Relaxed point defects in GeNaAc3Te3 (I4132)

Each is one defect in a periodic cell, named by the atoms that it adds and removes. Nearby atoms may have rearranged, and its site needn't be the most stable one. Unless it was free, the lattice is the bulk crystal's, which may come from another functional.

One interstitial Ge atom (Ac24Ge9Na8Te24, charge +1, atomic moments summing to 0.5 μB), relaxed in r2SCAN+rVV10:
65
Lattice="0 0 -13.2415 0 13.2415 0 13.2415 0 0" pbc="T T T"
Ac 1.757 11.274 -11.878
Te 11.511 11.405 -11.846
Ac 8.335 4.938 -11.656
Te 1.696 8.061 -11.665
Na 8.298 11.52 -11.657
Ac 4.931 1.582 -11.637
Ge 11.564 4.884 -11.55
Na 4.995 8.182 -11.586
Te 8.206 8.276 -11.594
Te 5.036 11.476 -11.64
Ge 1.706 1.525 -11.495
Te 8.267 1.57 -11.501
Ac 1.497 4.759 -11.534
Te 4.918 4.928 -11.508
Ac 11.54 8.107 -11.513
Ac 11.621 1.64 -11.434
Ge 0.567 13.22 -9.951
Ac 11.634 11.591 -8.431
Ge 1.716 11.673 -8.405
Te 8.275 11.681 -8.367
Te 8.19 4.981 -8.257
Na 4.985 5.051 -8.252
Ac 11.527 5.12 -8.329
Te 4.926 8.31 -8.334
Ge 11.566 8.34 -8.301
Ac 1.51 8.451 -8.328
Na 8.256 1.741 -8.208
Te 4.996 1.769 -8.22
Te 1.691 5.146 -8.194
Ac 8.349 8.314 -8.193
Ac 4.94 11.661 -8.232
Te 11.455 1.818 -8.028
Ac 1.703 1.927 -8.007
Ac 1.744 11.636 -5.159
Ac 11.475 8.323 -5.081
Te 8.305 1.684 -4.96
Te 4.897 4.987 -4.974
Te 1.645 8.314 -5.006
Ge 8.259 8.308 -4.975
Ac 5.053 8.396 -4.995
Ac 8.2 11.52 -4.998
Ge 4.946 11.624 -5.031
Te 11.597 11.668 -5.033
Te 11.625 4.972 -4.922
Na 1.63 5.057 -4.873
Ac 8.266 5.087 -4.853
Ac 4.994 1.592 -4.809
Te 1.601 1.732 -4.786
Na 11.538 1.69 -4.848
Te 1.611 11.503 -1.855
Na 1.63 8.156 -1.767
Ac 8.273 8.181 -1.754
Na 11.554 11.558 -1.783
Ac 5.009 11.674 -1.824
Te 11.627 8.274 -1.684
Te 8.321 11.588 -1.662
Ge 4.941 1.634 -1.594
Te 11.581 1.577 -1.599
Ac 8.189 1.751 -1.623
Te 1.636 4.921 -1.618
Ac 5.043 4.865 -1.61
Ge 8.253 4.958 -1.631
Te 4.898 8.274 -1.629
Ac 1.731 1.598 -1.479
Ac 11.468 4.924 -1.529

One interstitial Ge atom (Ac24Ge9Na8Te24, charge -1, atomic moments summing to 0.5 μB), loosely relaxed in r2SCAN+rVV10:
65
Lattice="0 0 -13.2415 0 13.2415 0 13.2415 0 0" pbc="T T T"
Ac 8.396 4.963 -11.693
Ac 4.896 1.638 -11.645
Ac 11.688 1.748 -11.573
Na 4.985 8.235 -11.568
Te 1.718 8.279 -11.58
Te 8.261 8.323 -11.565
Te 5.019 11.52 -11.558
Na 8.296 11.584 -11.568
Te 11.557 11.564 -11.615
Ge 1.666 1.612 -11.536
Te 8.295 1.605 -11.52
Ge 11.58 4.942 -11.547
Te 5.032 4.964 -11.468
Ac 11.618 8.141 -11.501
Ac 1.668 11.655 -11.467
Ac 1.605 4.813 -11.417
Ac 11.564 5.042 -8.399
Ac 1.66 1.508 -8.35
Na 5.044 4.946 -8.261
Te 8.253 4.924 -8.261
Te 4.967 8.23 -8.302
Ge 11.597 8.266 -8.27
Ac 1.565 8.385 -8.279
Ge 1.661 11.549 -8.28
Ac 11.683 11.475 -8.27
Te 8.283 11.625 -8.3
Te 11.547 1.638 -8.22
Te 5.011 1.676 -8.233
Na 8.273 1.671 -8.248
Te 1.756 4.933 -8.237
Ac 8.373 8.261 -8.165
Ac 4.88 11.581 -8.15
Na 1.222 5.436 -5.541
Te 1.556 1.491 -5.059
Te 5.018 4.998 -5.082
Ac 11.45 8.295 -5.058
Te 8.277 1.652 -4.975
Na 11.561 1.651 -4.95
Te 11.547 4.935 -5.003
Ge 8.274 8.294 -4.955
Ac 1.757 11.543 -5.046
Te 1.644 8.271 -4.9
Ac 5.078 8.365 -4.95
Ac 8.171 11.5 -4.943
Ge 4.968 11.589 -4.947
Te 11.578 11.628 -4.919
Ac 4.895 1.604 -4.814
Ac 8.265 5.058 -4.818
Te 1.922 4.312 -3.117
Te 11.592 1.61 -1.677
Ac 8.27 8.147 -1.729
Te 11.612 8.348 -1.663
Ac 4.985 11.678 -1.728
Ge 4.982 1.617 -1.593
Ac 8.176 1.784 -1.632
Ac 4.898 4.866 -1.607
Ge 8.316 4.975 -1.621
Ac 11.669 4.97 -1.561
Te 4.912 8.278 -1.606
Na 1.627 8.468 -1.646
Te 1.614 11.538 -1.642
Te 8.326 11.592 -1.596
Na 11.562 11.594 -1.64
Ac 1.755 1.574 -1.479
Ge 1.622 5.562 -0.977

One interstitial Ac atom (Ac25Ge8Na8Te24, charge +3), relaxed in r2SCAN+rVV10:
65
Lattice="0 0 -13.2415 0 13.2415 0 13.2415 0 0" pbc="T T T"
Na 7.737 11.042 -12.076
Te 8.106 1.921 -11.82
Ac 11.893 1.974 -11.78
Ac 4.801 1.722 -11.741
Ac 8.425 5.108 -11.746
Ge 1.665 1.685 -11.602
Ac 1.651 4.952 -11.616
Te 5.019 5.039 -11.558
Ge 11.651 5.036 -11.611
Te 1.739 8.325 -11.605
Na 4.968 8.257 -11.56
Te 11.565 11.616 -11.639
Ac 11.668 8.188 -11.474
Te 8.309 8.315 -11.518
Te 4.96 11.614 -11.525
Ac 1.684 11.695 -11.484
Ac 9.427 13.17 -10.008
Ac 1.66 1.543 -8.378
Ac 11.653 5.048 -8.389
Te 4.957 1.642 -8.33
Te 11.467 1.585 -8.286
Te 1.732 4.913 -8.256
Te 8.296 4.928 -8.336
Na 4.973 4.983 -8.299
Te 5.021 8.209 -8.3
Ge 11.649 8.204 -8.255
Ge 1.673 11.552 -8.255
Ac 1.655 8.287 -8.246
Ac 8.428 8.149 -8.109
Ac 11.902 11.272 -8.084
Ac 4.811 11.534 -8.116
Te 8.115 11.355 -8.002
Na 7.809 2.133 -7.848
Te 8.352 1.606 -5.037
Te 1.604 1.666 -5.013
Na 1.709 4.94 -4.984
Te 4.981 4.938 -5.04
Te 11.67 4.873 -5.007
Ac 11.555 8.218 -5
Ac 1.785 11.549 -4.986
Ac 4.95 1.548 -4.881
Na 11.612 1.626 -4.939
Ac 8.321 5.057 -4.878
Te 1.704 8.208 -4.907
Ge 8.337 8.248 -4.93
Ac 5.096 8.34 -4.933
Ge 4.979 11.575 -4.93
Te 11.612 11.599 -4.86
Ac 8.203 11.435 -4.799
Te 11.604 1.64 -1.762
Ac 8.199 1.811 -1.804
Ac 8.326 8.179 -1.75
Ge 4.979 1.671 -1.689
Ac 5.091 4.907 -1.685
Te 1.702 5.034 -1.715
Ge 8.334 4.997 -1.686
Na 11.625 11.614 -1.695
Ac 4.95 11.701 -1.748
Ac 1.781 1.69 -1.637
Ac 11.553 5.02 -1.624
Na 1.71 8.302 -1.638
Te 4.989 8.311 -1.577
Te 11.672 8.365 -1.615
Te 1.608 11.573 -1.612
Te 8.365 11.649 -1.575

Te in place of one Na atom (Ac24Ge8Na7Te25, charge +1), loosely relaxed in r2SCAN+rVV10:
64
Lattice="0 0 -13.2415 0 13.2415 0 13.2415 0 0" pbc="T T T"
Ac 4.855 1.663 -11.674
Ge 1.648 1.662 -11.584
Ac 11.658 1.729 -11.589
Ac 1.556 4.872 -11.583
Ac 8.348 4.987 -11.643
Ge 11.563 4.976 -11.575
Te 1.721 8.281 -11.621
Na 4.983 8.287 -11.567
Te 8.257 8.349 -11.584
Te 4.992 11.555 -11.586
Te 11.551 11.607 -11.635
Te 8.254 1.646 -11.526
Te 4.957 5.019 -11.532
Ac 11.6 8.215 -11.55
Na 8.261 11.625 -11.55
Ac 1.64 11.678 -11.537
Ac 1.645 1.581 -8.365
Ac 11.652 11.491 -8.351
Te 4.995 1.709 -8.267
Na 8.26 1.68 -8.262
Na 4.955 4.975 -8.256
Ac 11.591 5.04 -8.346
Te 5 8.248 -8.311
Ge 11.618 8.265 -8.312
Ac 1.598 8.352 -8.289
Ge 1.661 11.588 -8.283
Te 8.276 11.643 -8.287
Te 11.537 1.659 -8.246
Te 1.694 4.969 -8.23
Te 8.23 4.951 -8.249
Ac 8.396 8.292 -8.187
Ac 4.905 11.605 -8.203
Te 11.661 11.726 -5.115
Te 1.621 1.708 -4.973
Te 8.316 1.673 -4.998
Na 11.591 1.687 -4.953
Te 4.936 4.994 -4.989
Te 11.631 4.967 -4.969
Ge 8.291 8.282 -4.968
Ac 11.525 8.335 -5.041
Ac 5.071 8.387 -4.971
Ac 1.747 11.594 -5.045
Ge 4.982 11.596 -4.977
Ac 4.969 1.594 -4.864
Na 1.666 4.983 -4.948
Ac 8.283 5.056 -4.856
Te 1.691 8.249 -4.949
Ac 8.251 11.52 -4.924
Te 10.594 10.401 -1.849
Te 11.543 1.531 -1.686
Te 1.657 4.992 -1.687
Te 12.125 7.967 -1.699
Ac 8.297 8.18 -1.718
Te 1.523 11.544 -1.676
Ac 4.796 11.677 -1.746
Ac 1.684 1.635 -1.576
Ge 4.917 1.679 -1.648
Ac 8.145 1.841 -1.642
Ac 11.469 4.807 -1.575
Ac 5.032 4.883 -1.642
Ge 8.271 4.994 -1.636
Na 1.914 8.294 -1.645
Te 4.99 8.292 -1.607
Te 8.003 11.805 -1.585

Te in place of one Na atom (Ac24Ge8Na7Te25, charge +3), relaxed in r2SCAN+rVV10:
64
Lattice="0 0 -13.2415 0 13.2415 0 13.2415 0 0" pbc="T T T"
Te 11.536 11.565 -11.819
Ac 4.883 1.652 -11.658
Ac 8.355 4.973 -11.666
Te 8.292 1.611 -11.563
Ge 1.649 1.652 -11.594
Ac 1.585 4.888 -11.588
Te 4.971 5.001 -11.561
Ge 11.589 4.955 -11.624
Te 1.678 8.296 -11.638
Na 4.965 8.257 -11.57
Te 8.252 8.332 -11.608
Te 5.023 11.533 -11.624
Ac 11.692 1.785 -11.54
Na 8.236 11.593 -11.548
Ac 1.702 11.695 -11.459
Ac 11.583 8.129 -11.444
Ac 1.653 1.587 -8.36
Ac 11.583 5.037 -8.351
Te 5.001 1.684 -8.273
Na 8.259 1.675 -8.273
Te 8.24 4.932 -8.286
Na 4.956 4.96 -8.286
Te 4.957 8.241 -8.315
Ge 11.58 8.306 -8.268
Ac 1.576 8.358 -8.274
Ac 11.686 11.483 -8.278
Ge 1.615 11.592 -8.29
Te 8.302 11.639 -8.336
Te 11.532 1.622 -8.221
Te 1.682 4.974 -8.244
Ac 8.34 8.274 -8.2
Ac 4.888 11.584 -8.209
Ac 11.483 8.232 -5.101
Ac 1.795 11.587 -5.11
Te 8.33 1.644 -4.992
Te 1.61 1.684 -4.953
Na 11.606 1.694 -5.001
Na 1.673 4.967 -4.986
Te 4.928 4.959 -5.003
Ac 5.043 8.342 -4.974
Ge 8.284 8.288 -4.957
Ac 8.141 11.488 -5.014
Ac 4.968 1.578 -4.889
Te 11.637 4.91 -4.937
Ac 8.272 5.049 -4.902
Te 1.64 8.253 -4.917
Ge 4.976 11.58 -4.941
Te 11.608 11.639 -4.75
Ac 8.231 8.141 -1.759
Ac 4.939 11.691 -1.764
Te 11.562 1.437 -1.705
Ge 4.955 1.623 -1.653
Ac 8.131 1.798 -1.66
Ac 5.035 4.893 -1.661
Te 1.618 5.028 -1.712
Ge 8.301 4.98 -1.663
Na 1.699 8.24 -1.659
Te 1.429 11.545 -1.683
Te 11.555 11.556 -1.661
Ac 1.783 1.703 -1.553
Ac 11.476 4.944 -1.555
Te 4.909 8.306 -1.608
Te 11.64 8.507 -1.632
Te 8.494 11.618 -1.608

Te in place of one Na atom (Ac24Ge8Na7Te25, charge -1), loosely relaxed in r2SCAN+rVV10:
64
Lattice="0 0 -13.2415 0 13.2415 0 13.2415 0 0" pbc="T T T"
Ac 4.842 1.664 -11.697
Ac 8.361 4.983 -11.668
Ge 1.642 1.673 -11.594
Ac 11.655 1.749 -11.583
Ac 1.528 4.885 -11.615
Te 4.948 5.023 -11.556
Ge 11.559 4.984 -11.597
Ac 11.564 8.245 -11.581
Te 1.703 8.29 -11.628
Na 4.958 8.298 -11.564
Te 8.219 8.331 -11.576
Te 5 11.561 -11.585
Te 8.247 1.647 -11.521
Na 8.293 11.617 -11.504
Ac 1.636 11.692 -11.513
Te 11.567 11.655 -11.536
Ac 1.648 1.575 -8.387
Ac 11.595 5.108 -8.388
Te 5.008 1.719 -8.28
Na 8.292 1.679 -8.255
Te 1.707 4.988 -8.264
Na 4.971 4.989 -8.285
Te 8.234 4.952 -8.276
Te 4.977 8.253 -8.323
Ge 11.594 8.296 -8.294
Ac 1.553 8.395 -8.294
Ac 11.683 11.514 -8.292
Ge 1.686 11.606 -8.299
Te 11.551 1.706 -8.241
Ac 8.389 8.31 -8.162
Ac 4.883 11.603 -8.182
Te 8.278 11.654 -8.24
Ac 1.745 11.61 -5.084
Te 11.65 11.755 -5.079
Te 1.629 1.725 -4.986
Te 8.318 1.664 -4.996
Na 11.6 1.699 -4.981
Na 1.635 4.992 -4.986
Te 4.918 4.975 -5.012
Te 11.611 4.982 -4.994
Te 1.678 8.261 -4.959
Ge 8.259 8.259 -4.977
Ac 5.073 8.384 -4.983
Ac 11.481 8.388 -4.975
Ge 4.979 11.594 -4.967
Ac 4.971 1.561 -4.869
Ac 8.269 5.072 -4.883
Ac 8.25 11.487 -4.858
Ac 4.828 11.675 -1.762
Te 11.548 1.497 -1.689
Ge 4.926 1.67 -1.658
Ac 5.032 4.862 -1.666
Te 1.659 4.969 -1.721
Ge 8.26 4.97 -1.65
Te 12.206 7.868 -1.694
Ac 8.285 8.164 -1.742
Na 1.945 8.309 -1.671
Te 10.649 10.273 -1.715
Te 1.556 11.537 -1.677
Ac 1.689 1.616 -1.58
Ac 8.144 1.809 -1.643
Ac 11.447 4.765 -1.583
Te 4.987 8.278 -1.608
Te 8.046 11.759 -1.511

Te in place of one Na atom (Ac24Ge8Na7Te25, charge +2, atomic moments summing to 0.6 μB), relaxed in r2SCAN+rVV10:
64
Lattice="0 0 -13.2415 0 13.2415 0 13.2415 0 0" pbc="T T T"
Te 11.53 11.564 -11.829
Ac 4.879 1.661 -11.673
Ac 8.351 4.966 -11.678
Te 8.286 1.611 -11.553
Ge 1.642 1.652 -11.593
Ac 11.688 1.777 -11.553
Ac 1.578 4.874 -11.586
Te 4.964 5.011 -11.559
Ge 11.586 4.956 -11.619
Te 1.677 8.281 -11.632
Na 4.961 8.268 -11.578
Te 8.249 8.325 -11.591
Te 5.016 11.545 -11.593
Na 8.224 11.591 -11.559
Ac 1.705 11.684 -11.486
Ac 11.583 8.133 -11.448
Ac 1.655 1.571 -8.368
Ac 11.584 5.04 -8.357
Te 4.997 1.703 -8.279
Na 8.253 1.671 -8.275
Te 8.24 4.931 -8.282
Na 4.954 4.974 -8.292
Te 4.96 8.245 -8.321
Ge 11.582 8.302 -8.271
Ac 1.575 8.362 -8.275
Ac 11.689 11.477 -8.294
Ge 1.615 11.587 -8.288
Te 8.311 11.636 -8.32
Te 11.53 1.623 -8.228
Te 1.678 4.968 -8.241
Ac 8.345 8.279 -8.186
Ac 4.889 11.594 -8.194
Ac 11.48 8.24 -5.098
Ac 1.807 11.587 -5.081
Te 8.326 1.65 -4.998
Te 1.604 1.689 -4.962
Na 11.588 1.696 -5.002
Na 1.677 4.966 -4.983
Te 4.932 4.968 -5.016
Ge 8.287 8.284 -4.96
Ac 5.047 8.36 -4.974
Ac 8.131 11.492 -4.977
Ge 4.972 11.588 -4.977
Ac 4.965 1.575 -4.885
Te 11.639 4.919 -4.939
Ac 8.271 5.055 -4.881
Te 1.639 8.245 -4.918
Te 11.611 11.639 -4.747
Ac 8.225 8.168 -1.751
Ac 4.959 11.689 -1.756
Te 11.561 1.431 -1.708
Ge 4.957 1.668 -1.658
Ac 8.123 1.77 -1.655
Ac 5.04 4.882 -1.666
Te 1.615 5.013 -1.707
Ge 8.31 4.978 -1.658
Na 1.714 8.253 -1.652
Te 1.69 11.537 -1.667
Te 11.58 11.561 -1.684
Ac 1.796 1.662 -1.562
Ac 11.473 4.948 -1.553
Te 4.916 8.283 -1.615
Te 11.647 8.513 -1.639
Te 8.232 11.599 -1.603

Te in place of one Ac atom (Ac23Ge8Na8Te25, charge +1), loosely relaxed in r2SCAN+rVV10:
64
Lattice="0 0 -13.2415 0 13.2415 0 13.2415 0 0" pbc="T T T"
Te 1.697 8.231 -11.664
Ge 1.669 1.51 -11.621
Ac 4.948 1.643 -11.624
Ac 8.37 4.981 -11.649
Na 4.986 8.259 -11.579
Te 8.24 8.321 -11.574
Te 5 11.54 -11.581
Ac 1.661 11.568 -11.601
Na 8.282 11.572 -11.608
Te 11.561 11.598 -11.631
Te 8.283 1.611 -11.536
Ac 11.611 1.759 -11.476
Ac 1.564 4.905 -11.482
Te 4.966 4.98 -11.508
Ge 11.61 4.952 -11.544
Ac 11.577 8.184 -11.485
Te 1.683 0.884 -9.033
Ge 1.651 11.541 -8.419
Te 5.024 1.736 -8.277
Na 8.302 1.681 -8.251
Ac 11.646 5.04 -8.31
Ac 1.57 8.307 -8.296
Te 4.963 8.333 -8.319
Ge 11.61 8.354 -8.276
Te 8.272 11.642 -8.325
Ac 11.604 11.575 -8.286
Te 11.537 1.674 -8.195
Te 1.718 5.007 -8.225
Na 4.936 4.993 -8.248
Te 8.271 4.952 -8.246
Ac 8.367 8.287 -8.162
Ac 4.944 11.691 -8.181
Te 8.293 1.692 -4.984
Na 1.655 4.94 -4.991
Te 4.923 5.017 -4.973
Te 1.655 8.327 -4.965
Ge 8.274 8.315 -4.958
Ac 11.495 8.323 -5.041
Ac 5.055 8.409 -4.97
Ac 8.182 11.53 -4.952
Ge 4.94 11.64 -4.987
Ac 1.744 11.693 -5.027
Ac 4.908 1.631 -4.89
Te 1.599 1.708 -4.916
Na 11.621 1.694 -4.944
Te 11.632 4.972 -4.918
Te 11.589 11.672 -4.95
Ac 8.276 5.092 -4.847
Ac 4.977 11.695 -1.752
Na 1.647 8.242 -1.69
Ac 8.274 8.195 -1.742
Te 1.606 11.509 -1.699
Na 11.565 11.603 -1.669
Ac 1.745 1.637 -1.619
Te 11.588 1.614 -1.599
Ge 4.946 1.66 -1.599
Ac 8.181 1.772 -1.65
Ac 5.052 4.891 -1.621
Te 1.655 4.969 -1.606
Ge 8.275 4.978 -1.621
Te 4.916 8.292 -1.612
Te 11.625 8.329 -1.64
Te 8.313 11.605 -1.614
Ac 11.498 4.967 -1.527

Te in place of one Ac atom (Ac23Ge8Na8Te25, charge -1), loosely relaxed in r2SCAN+rVV10:
64
Lattice="0 0 -13.2415 0 13.2415 0 13.2415 0 0" pbc="T T T"
Ge 1.722 1.522 -11.736
Te 1.713 8.204 -11.673
Te 11.537 11.546 -11.684
Ac 4.944 1.637 -11.611
Ac 8.398 4.971 -11.629
Na 4.992 8.253 -11.562
Te 8.252 8.327 -11.578
Te 5.006 11.53 -11.601
Ac 1.653 11.568 -11.619
Na 8.287 11.599 -11.584
Te 8.304 1.621 -11.542
Ac 1.578 4.843 -11.461
Ge 11.62 4.939 -11.53
Te 4.984 4.993 -11.511
Ac 11.594 8.156 -11.457
Ac 11.71 1.699 -11.376
Te 1.249 0.735 -9.168
Ge 1.719 11.414 -8.418
Te 5.031 1.73 -8.256
Ac 11.62 5.044 -8.289
Ac 1.577 8.336 -8.297
Te 4.991 8.306 -8.311
Ge 11.598 8.335 -8.263
Te 8.307 11.652 -8.318
Ac 11.722 11.671 -8.337
Na 8.09 1.737 -8.238
Na 4.927 4.947 -8.24
Te 1.697 5.018 -8.211
Te 8.212 5.022 -8.246
Ac 8.416 8.327 -8.169
Ac 4.956 11.697 -8.205
Te 11.112 1.77 -8.112
Ac 11.518 8.337 -5.061
Ac 1.785 11.698 -5.09
Na 1.662 4.939 -4.99
Te 4.934 5.028 -4.962
Te 1.681 8.323 -4.956
Ac 5.082 8.425 -4.976
Ge 4.983 11.635 -4.985
Ac 8.21 11.553 -4.968
Te 11.622 11.679 -4.963
Ac 4.921 1.633 -4.922
Te 1.602 1.709 -4.89
Te 8.29 1.702 -4.939
Na 11.616 1.712 -4.949
Te 11.638 4.988 -4.892
Ge 8.295 8.327 -4.942
Ac 8.29 5.095 -4.847
Ac 4.992 11.723 -1.775
Na 1.674 8.242 -1.692
Ac 8.296 8.195 -1.735
Te 1.635 11.5 -1.736
Na 11.601 11.611 -1.688
Ac 1.752 1.633 -1.581
Te 11.589 1.621 -1.577
Ge 4.981 1.672 -1.613
Ac 8.196 1.773 -1.633
Ac 5.073 4.882 -1.613
Te 1.67 4.978 -1.607
Ge 8.288 4.99 -1.615
Te 4.943 8.3 -1.61
Te 11.646 8.316 -1.639
Te 8.336 11.604 -1.616
Ac 11.509 4.952 -1.495

Te in place of one Ac atom (Ac23Ge8Na8Te25, charge -3), relaxed in r2SCAN+rVV10:
64
Lattice="0 0 -13.2415 0 13.2415 0 13.2415 0 0" pbc="T T T"
Ge 1.66 1.782 -11.879
Te 1.698 8.259 -11.68
Ac 8.383 4.957 -11.629
Na 4.972 8.265 -11.562
Te 8.244 8.327 -11.585
Te 5.018 11.526 -11.602
Na 8.278 11.615 -11.564
Te 11.548 11.575 -11.649
Ac 4.778 1.642 -11.532
Te 8.281 1.629 -11.532
Ac 1.572 4.858 -11.517
Te 4.982 5.015 -11.509
Ge 11.583 4.972 -11.549
Ac 11.594 8.168 -11.456
Ac 1.658 11.642 -11.542
Ac 11.776 1.733 -11.418
Te 1.68 0.646 -9.301
Ac 11.649 5.031 -8.312
Ac 1.581 8.296 -8.302
Te 4.998 8.317 -8.321
Ge 11.571 8.306 -8.273
Te 8.28 11.641 -8.307
Ac 11.776 11.627 -8.296
Na 8.303 1.694 -8.231
Te 5.269 1.787 -8.198
Te 1.702 4.963 -8.205
Na 4.916 4.951 -8.24
Te 8.241 5.01 -8.239
Ac 8.397 8.33 -8.173
Ge 1.661 11.307 -8.16
Ac 4.785 11.762 -8.203
Te 11.346 1.726 -8.149
Ac 11.511 8.326 -5.077
Ac 1.742 11.663 -5.084
Te 1.611 1.73 -4.98
Na 11.627 1.693 -4.977
Na 1.655 4.937 -5.002
Te 4.936 5.031 -4.96
Ac 5.042 8.436 -4.992
Ac 8.165 11.547 -4.978
Ge 4.972 11.628 -4.96
Ac 4.905 1.622 -4.903
Te 8.312 1.696 -4.919
Te 11.615 4.977 -4.902
Te 1.656 8.259 -4.911
Ge 8.276 8.313 -4.946
Te 11.574 11.662 -4.92
Ac 8.275 5.087 -4.845
Ac 4.956 11.726 -1.767
Te 1.647 5.03 -1.683
Na 1.65 8.25 -1.688
Ac 8.271 8.187 -1.746
Te 1.609 11.498 -1.684
Na 11.578 11.609 -1.669
Ac 1.728 1.635 -1.646
Te 11.549 1.61 -1.619
Ge 4.98 1.663 -1.623
Ac 8.153 1.762 -1.602
Ac 5.033 4.853 -1.606
Ge 8.269 4.988 -1.617
Te 4.929 8.29 -1.614
Te 11.611 8.323 -1.644
Te 8.313 11.592 -1.607
Ac 11.502 4.944 -1.501

Te in place of one Ac atom (Ac23Ge8Na8Te25, charge -2, atomic moments summing to 0.4 μB), relaxed in r2SCAN+rVV10:
64
Lattice="0 0 -13.2415 0 13.2415 0 13.2415 0 0" pbc="T T T"
Ge 1.658 1.676 -11.85
Te 1.697 8.237 -11.673
Ac 8.381 4.965 -11.627
Na 4.975 8.264 -11.562
Te 8.242 8.326 -11.582
Te 5.012 11.53 -11.602
Ac 1.66 11.619 -11.561
Na 8.277 11.609 -11.569
Te 11.549 11.574 -11.647
Ac 4.82 1.638 -11.539
Te 8.278 1.626 -11.534
Ac 1.562 4.852 -11.51
Te 4.97 5.005 -11.511
Ge 11.589 4.962 -11.547
Ac 11.583 8.164 -11.458
Ac 11.731 1.733 -11.417
Te 1.67 0.681 -9.265
Ac 11.631 5.037 -8.309
Ac 1.578 8.308 -8.29
Te 4.989 8.328 -8.315
Ge 11.578 8.317 -8.268
Ge 1.657 11.338 -8.26
Te 8.28 11.64 -8.309
Ac 11.736 11.629 -8.296
Na 8.298 1.7 -8.229
Te 5.267 1.783 -8.201
Te 1.702 4.98 -8.225
Na 4.928 4.959 -8.24
Te 8.239 5.012 -8.242
Ac 8.395 8.321 -8.173
Ac 4.829 11.76 -8.205
Te 11.336 1.728 -8.146
Ac 11.504 8.328 -5.069
Ac 1.748 11.669 -5.085
Te 1.609 1.713 -4.96
Na 11.622 1.693 -4.965
Na 1.655 4.935 -5.003
Te 4.932 5.03 -4.961
Ac 5.053 8.431 -4.987
Ac 8.171 11.549 -4.968
Ge 4.962 11.631 -4.969
Ac 4.921 1.629 -4.9
Te 8.314 1.693 -4.921
Te 11.622 4.976 -4.904
Te 1.657 8.281 -4.926
Ge 8.278 8.316 -4.945
Te 11.584 11.661 -4.931
Ac 8.275 5.084 -4.849
Ac 4.968 11.725 -1.769
Te 1.649 5.013 -1.66
Na 1.652 8.249 -1.687
Ac 8.274 8.194 -1.741
Te 1.61 11.505 -1.7
Na 11.576 11.61 -1.672
Ac 1.734 1.645 -1.634
Te 11.559 1.617 -1.606
Ge 4.974 1.668 -1.614
Ac 8.158 1.762 -1.612
Ac 5.044 4.863 -1.61
Ge 8.271 4.991 -1.616
Te 4.928 8.295 -1.615
Te 11.619 8.322 -1.64
Te 8.315 11.596 -1.608
Ac 11.497 4.949 -1.502

Ge in place of one Te atom (Ac24Ge9Na8Te23, charge -2), loosely relaxed in r2SCAN+rVV10:
64
Lattice="0 0 -13.2415 0 13.2415 0 13.2415 0 0" pbc="T T T"
Ac 4.849 1.689 -11.722
Ac 1.596 4.903 -11.715
Ac 8.395 4.966 -11.727
Ac 11.711 1.788 -11.624
Ge 11.57 4.992 -11.564
Te 1.699 8.319 -11.602
Na 4.964 8.284 -11.609
Te 8.242 8.333 -11.592
Te 5.015 11.56 -11.591
Na 8.278 11.605 -11.611
Te 11.539 11.597 -11.632
Ge 1.66 1.61 -11.541
Te 8.28 1.615 -11.548
Te 5.008 5.024 -11.514
Ac 11.6 8.176 -11.511
Ac 1.656 11.712 -11.524
Ac 1.663 1.589 -8.401
Ac 11.601 5.059 -8.404
Te 5.022 1.696 -8.29
Na 8.285 1.675 -8.295
Te 11.545 1.655 -8.251
Te 8.238 4.934 -8.275
Na 4.948 4.968 -8.292
Te 4.976 8.246 -8.328
Ge 11.589 8.286 -8.279
Ac 1.568 8.368 -8.281
Ac 11.697 11.494 -8.292
Ge 1.657 11.578 -8.271
Te 8.28 11.628 -8.324
Te 1.693 4.973 -8.227
Ac 8.384 8.27 -8.187
Ac 4.86 11.6 -8.187
Ac 11.496 8.275 -5.07
Ac 1.752 11.589 -5.061
Te 1.618 1.667 -5.009
Te 8.317 1.655 -5.024
Na 11.6 1.674 -4.974
Te 11.624 4.94 -4.996
Te 4.934 4.977 -5.032
Ge 8.28 8.283 -4.976
Ac 5.062 8.378 -4.968
Ac 8.175 11.493 -4.964
Ge 4.971 11.588 -4.98
Ac 4.957 1.576 -4.869
Te 1.657 8.232 -4.927
Te 11.585 11.634 -4.939
Ac 8.277 5.06 -4.843
Na 1.652 4.925 -4.685
Ac 8.282 8.151 -1.753
Ac 4.958 11.711 -1.753
Ge 4.99 1.631 -1.685
Te 11.55 1.577 -1.716
Ac 8.165 1.794 -1.657
Ac 4.846 4.893 -1.653
Ge 8.278 4.967 -1.658
Te 11.626 8.339 -1.672
Te 1.623 11.531 -1.666
Na 11.61 11.594 -1.664
Ac 1.721 1.779 -1.594
Ac 11.712 4.959 -1.585
Na 1.668 7.978 -1.619
Te 4.937 8.303 -1.635
Te 8.322 11.583 -1.629
Ge 1.659 4.82 -1.515
